Relaxed crystal structures

BaZnSbTe4 (I4/mcm), relaxed in r2SCAN:
{"group": "I4/mcm", "cell": {"a": 8.496, "c": 14.873}, "sites": [["Ba", "4a", 0, 0, 0.25], ["Zn", "4d", 0, 0.5, 0], ["Sb", "4b", 0, 0.5, 0.25], ["Te", "16l", 0.1742, 0.6742, 0.1217]]}

BaZnSbTe4 (P21/m), relaxed in r2SCAN:
{"group": "P2_1/m", "cell": {"a": 4.623, "b": 4.442, "c": 23.42, "beta": 91.5}, "sites": [["Ba", "2e", 0.2369, 0.25, 0.3776], ["Zn", "2e", 0.5646, 0.25, 0.7693], ["Sb", "2e", 0.2669, 0.25, 0.07], ["Te", "2e", 0.1908, 0.25, 0.1944], ["Te", "2e", 0.268, 0.25, 0.6757], ["Te", "2e", 0.3021, 0.25, 0.9304], ["Te", "2e", 0.7501, 0.25, 0.4996]]}

BaZnSbTe4 (P-1), relaxed in r2SCAN:
{"group": "P-1", "cell": {"a": 4.436, "b": 8.42, "c": 15.822, "alpha": 64.59, "beta": 85.25, "gamma": 72.95}, "sites": [["Sb", "2i", 0.7381, 0.9544, 0.1238], ["Te", "2i", 0.3747, 0.7491, 0.0827], ["Te", "2i", 0.8261, 0.6627, 0.3254], ["Te", "2i", 0.1199, 0.1743, 0.1884], ["Te", "2i", -0.0566, 0.861, 0.4844], ["Zn", "2i", 0.2269, 0.8544, 0.3309], ["Ba", "2i", 0.5162, 0.3261, 0.3146]]}

BaSbTe3 (P21/m), relaxed in r2SCAN:
{"group": "P2_1/m", "cell": {"a": 4.743, "b": 4.637, "c": 16.827, "beta": 92.35}, "sites": [["Ba", "2e", 0.2217, 0.25, 0.3341], ["Sb", "2e", 0.2316, 0.25, 0.8909], ["Te", "2e", 0.146, 0.25, 0.1055], ["Te", "2e", 0.2851, 0.25, 0.7249], ["Te", "2e", 0.7494, 0.25, 0.4996]]}

BaZnSbTe4 (Pm), relaxed in r2SCAN:
{"group": "Pm", "cell": {"a": 4.568, "b": 4.588, "c": 114.352, "beta": 89.87}, "sites": [["Te", "1a", 0.5, 0, 0], ["Te", "1b", 0.0002, 0.5, 0.0001], ["Ba", "1a", -0.0033, 0, 0.0251], ["Te", "1b", 0.497, 0.5, 0.0343], ["Sb", "1b", 0.5438, 0.5, 0.0592], ["Te", "1a", 0.9648, 0, 0.0596], ["Te", "1b", 0.5988, 0.5, 0.089], ["Sb", "1a", 1.0201, 0, 0.0898], ["Te", "1a", 0.0613, 0, 0.1146], ["Ba", "1b", 0.5616, 0.5, 0.1242], ["Te", "1a", 0.5587, 0, 0.1489], ["Te", "1b", 0.0586, 0.5, 0.1489], ["Ba", "1a", 0.0596, 0, 0.1735], ["Te", "1b", 0.5583, 0.5, 0.1832], ["Sb", "1b", 0.502, 0.5, 0.2078], ["Te", "1a", 0.1009, 0, 0.2088], ["Te", "1b", 0.4576, 0.5, 0.239], ["Sb", "1a", 0.0566, 0, 0.24], ["Te", "1a", -0.0007, 0, 0.2647], ["Ba", "1b", 0.4979, 0.5, 0.2742], ["Te", "1a", 0.4991, 0, 0.2989], ["Te", "1b", -0.0009, 0.5, 0.2989], ["Ba", "1a", -0.0045, 0, 0.3236], ["Te", "1b", 0.4959, 0.5, 0.3332], ["Sb", "1b", 0.5517, 0.5, 0.3578], ["Te", "1a", 0.9533, 0, 0.3587], ["Te", "1b", 0.6021, 0.5, 0.3889], ["Sb", "1a", 1.0036, 0, 0.3898], ["Te", "1a", 0.0593, 0, 0.4144], ["Ba", "1b", 0.5596, 0.5, 0.424], ["Te", "1a", 0.5561, 0, 0.4487], ["Te", "1b", 0.0561, 0.5, 0.4487], ["Ba", "1a", 0.0573, 0, 0.4733], ["Te", "1b", 0.5559, 0.5, 0.4829], ["Sb", "1b", 0.4962, 0.5, 0.5075], ["Te", "1a", 0.0959, 0, 0.5084], ["Te", "1b", 0.4467, 0.5, 0.5387], ["Sb", "1a", 0.0463, 0, 0.5398], ["Te", "1a", -0.0107, 0, 0.5644], ["Ba", "1b", 0.4879, 0.5, 0.5741], ["Te", "1a", 0.4886, 0, 0.5986], ["Te", "1b", -0.0114, 0.5, 0.5987], ["Ba", "1a", -0.0157, 0, 0.6235], ["Te", "1b", 0.4847, 0.5, 0.6329], ["Sb", "1b", 0.55, 0.5, 0.6577], ["Te", "1a", 0.9499, 0, 0.6581], ["Te", "1b", 0.5826, 0.5, 0.6884], ["Sb", "1a", 0.98, 0, 0.6904], ["Te", "1a", 0.1192, 0, 0.7144], ["Zn", "1b", -0.0088, 0.5, 0.7253], ["Te", "1b", 0.5056, 0.5, 0.7383], ["Zn", "1a", 0.5192, 0, 0.7506], ["Te", "1a", 0.0169, 0, 0.7633], ["Zn", "1b", 0.0143, 0.5, 0.7755], ["Te", "1b", 0.5136, 0.5, 0.7882], ["Zn", "1a", 0.5128, 0, 0.8004], ["Te", "1a", 0.012, 0, 0.8131], ["Zn", "1b", 0.011, 0.5, 0.8254], ["Te", "1b", 0.5102, 0.5, 0.838], ["Zn", "1a", 0.5093, 0, 0.8503], ["Te", "1a", 0.0085, 0, 0.863], ["Zn", "1b", 0.0076, 0.5, 0.8752], ["Te", "1b", 0.5068, 0.5, 0.8879], ["Zn", "1a", 0.506, 0, 0.9001], ["Te", "1a", 0.0052, 0, 0.9128], ["Zn", "1b", 0.0044, 0.5, 0.9251], ["Te", "1b", 0.5037, 0.5, 0.9377], ["Zn", "1a", 0.5027, 0, 0.9499], ["Te", "1a", 0.0021, 0, 0.9633], ["Ba", "1b", 0.5014, 0.5, 0.9767]]}

BaZnSbTe4 (Pc), relaxed in r2SCAN:
{"group": "Pc", "cell": {"a": 45.855, "b": 4.597, "c": 9.123, "beta": 90.15}, "sites": [["Ba", "2a", 0, 0, 0], ["Ba", "2a", 0.1231, 0.5, 0.2515], ["Ba", "2a", 0.3732, 0.0058, 0.4656], ["Ba", "2a", 0.4934, 0.4883, 0.7198], ["Zn", "2a", 0.5599, 0.0016, 0.2206], ["Zn", "2a", 0.6216, 0.4999, 0.4714], ["Zn", "2a", 0.6839, 0.0001, 0.7203], ["Zn", "2a", 0.747, 0.5, 0.4874], ["Sb", "2a", 0.2085, 0.0001, 0.4739], ["Sb", "2a", 0.288, 0.4995, 0.7456], ["Sb", "2a", 0.8337, 0, 0.4952], ["Sb", "2a", 0.9146, 0.5, 0.2158], ["Te", "2a", 0.0618, 0, 0.2496], ["Te", "2a", 0.0617, 0.4999, 0.4996], ["Te", "2a", 0.1472, 0, 0.0014], ["Te", "2a", 0.2109, 0.5, 0.2739], ["Te", "2a", 0.2862, 0.0004, 0.4454], ["Te", "2a", 0.3495, 0.4995, 0.7158], ["Te", "2a", 0.4348, 0.034, 0.2165], ["Te", "2a", 0.4346, 0.4666, 0.9702], ["Te", "2a", 0.526, 0.0008, 0.4701], ["Te", "2a", 0.5898, 0.499, 0.7209], ["Te", "2a", 0.6518, 0.0001, 0.9708], ["Te", "2a", 0.714, 0.5, 0.2286], ["Te", "2a", 0.7737, 0, 0.423], ["Te", "2a", 0.8379, 0.5, 0.194], ["Te", "2a", 0.9135, 0, 0.0156], ["Te", "2a", 0.9763, 0.5, 0.2492]]}

BaZnSbTe4 (C2/m), relaxed in r2SCAN:
{"group": "C2/m", "cell": {"a": 12.246, "b": 12.315, "c": 7.106, "beta": 95.13}, "sites": [["Ba", "4g", 0, 0.2372, 0], ["Zn", "4i", 0.2471, 0, 0.0049], ["Sb", "4i", 0.2789, 0, 0.5205], ["Te", "4i", 0.096, 0, 0.2512], ["Te", "4i", 0.4528, 0, 0.1777], ["Te", "8j", 0.2369, 0.1714, 0.7656]]}

BaZnSbTe4 (C2), relaxed in r2SCAN:
{"group": "C2", "cell": {"a": 12.208, "b": 12.052, "c": 7.073, "beta": 92.69}, "sites": [["Ba", "2a", 0, 0.24, 0], ["Ba", "2b", 0, 0.7455, 0.5], ["Zn", "4c", 0.2479, 0.0023, 0.0069], ["Sb", "4c", 0.2722, -0.0026, 0.5126], ["Te", "4c", 0.0907, -0.0078, 0.2544], ["Te", "4c", 0.4483, 0.0089, 0.1786], ["Te", "4c", 0.2425, 0.1746, 0.7621], ["Te", "4c", 0.2362, 0.826, 0.7735]]}

BaZnSbTe4 (P21/c), relaxed in r2SCAN:
{"group": "P2_1/c", "cell": {"a": 7.079, "b": 17.415, "c": 8.667, "beta": 93.91}, "sites": [["Ba", "4e", 0.0316, 0.8687, 0.2638], ["Zn", "4e", 0.0179, 0.8735, 0.7522], ["Sb", "4e", 0.5305, 0.892, 0.7746], ["Te", "4e", 0.2736, 0.7943, 0.6066], ["Te", "4e", 0.1816, 0.9772, 0.9503], ["Te", "4e", 0.7876, 0.7876, 0.9178], ["Te", "4e", 0.7716, 0.9541, 0.5611]]}

BaZnSbTe4 (Cmce), relaxed in r2SCAN:
{"group": "Cmce", "cell": {"a": 12.21, "b": 12.312, "c": 14.185}, "sites": [["Ba", "8d", 0.2365, 0, 0], ["Zn", "8f", 0, 0.2531, 0.0057], ["Sb", "8f", 0, 0.2742, 0.2565], ["Te", "8f", 0, 0.0925, 0.1347], ["Te", "8f", 0, 0.4463, 0.0914], ["Te", "16g", 0.173, 0.2499, 0.8862]]}

BaZnSbTe4 (Pnnm), relaxed in r2SCAN:
{"group": "Pnnm", "cell": {"a": 12.052, "b": 7.241, "c": 12.408}, "sites": [["Ba", "4f", 0, 0.5, 0.2391], ["Zn", "4g", 0.2465, 0.023, 0], ["Sb", "4g", 0.2839, 0.54, 0], ["Te", "4g", 0.1024, 0.2924, 0], ["Te", "4g", 0.4495, 0.1795, 0], ["Te", "8h", 0.2333, 0.789, 0.168]]}

BaZnSbTe4 (P2/c), relaxed in r2SCAN:
{"group": "P2/c", "cell": {"a": 7.106, "b": 12.02, "c": 12.309, "beta": 93.03}, "sites": [["Ba", "2e", 0, 0.0059, 0.25], ["Ba", "2f", 0.5, 0.4994, 0.25], ["Zn", "4g", 0.0011, 0.7444, 0.9989], ["Sb", "4g", 0.5029, 0.7634, 0.0221], ["Te", "4g", 0.2454, 0.7438, 0.8417], ["Te", "4g", 0.1767, 0.7362, 0.1974], ["Te", "4g", 0.7756, 0.9282, 0.9892], ["Te", "4g", 0.7454, 0.5819, 0.995]]}

BaZnSbTe4 (Pccm), relaxed in r2SCAN:
{"group": "Pccm", "cell": {"a": 11.99, "b": 7.205, "c": 12.537}, "sites": [["Ba", "2f", 0.5, 0, 0.25], ["Ba", "2g", 0, 0.5, 0.25], ["Zn", "4q", 0.2433, 0.0197, 0], ["Sb", "4q", 0.2819, 0.5334, 0], ["Te", "4q", 0.0976, 0.2907, 0], ["Te", "4q", 0.4471, 0.1824, 0], ["Te", "8r", 0.2343, 0.7837, 0.1673]]}

BaZnSbTe4 (Pnnm), relaxed in r2SCAN+rVV10:
{"group": "Pnnm", "cell": {"a": 11.923, "b": 7.149, "c": 12.255}, "sites": [["Ba", "4f", 0, 0.5, 0.2395], ["Zn", "4g", 0.247, 0.0217, 0], ["Sb", "4g", 0.2819, 0.5369, 0], ["Te", "4g", 0.0981, 0.287, 0], ["Te", "4g", 0.4501, 0.1843, 0], ["Te", "8h", 0.2333, 0.7892, 0.171]]}

BaZnSbTe4 (P21/c), relaxed in r2SCAN:
{"group": "P2_1/c", "cell": {"a": 10.708, "b": 6.597, "c": 15.757, "beta": 116.44}, "sites": [["Ba", "4e", 0.1777, 0.0752, 0.4056], ["Zn", "4e", 0.4083, 0.5172, 0.2766], ["Sb", "4e", 0.1729, 0.0376, 0.1109], ["Te", "4e", 0.049, 0.5803, 0.3451], ["Te", "4e", 0.1795, 0.6105, 0.1216], ["Te", "4e", 0.4035, 0.1129, 0.289], ["Te", "4e", 0.4784, 0.6776, 0.4448]]}

BaZnSbTe4 (P21/c), relaxed in r2SCAN+rVV10:
{"group": "P2_1/c", "cell": {"a": 10.586, "b": 6.53, "c": 15.489, "beta": 115.68}, "sites": [["Ba", "4e", 0.1786, 0.0844, 0.4062], ["Zn", "4e", 0.4053, 0.5194, 0.2761], ["Sb", "4e", 0.1784, 0.0413, 0.1083], ["Te", "4e", 0.0468, 0.5893, 0.3469], ["Te", "4e", 0.1774, 0.6109, 0.121], ["Te", "4e", 0.4045, 0.113, 0.2902], ["Te", "4e", 0.4758, 0.6818, 0.4453]]}
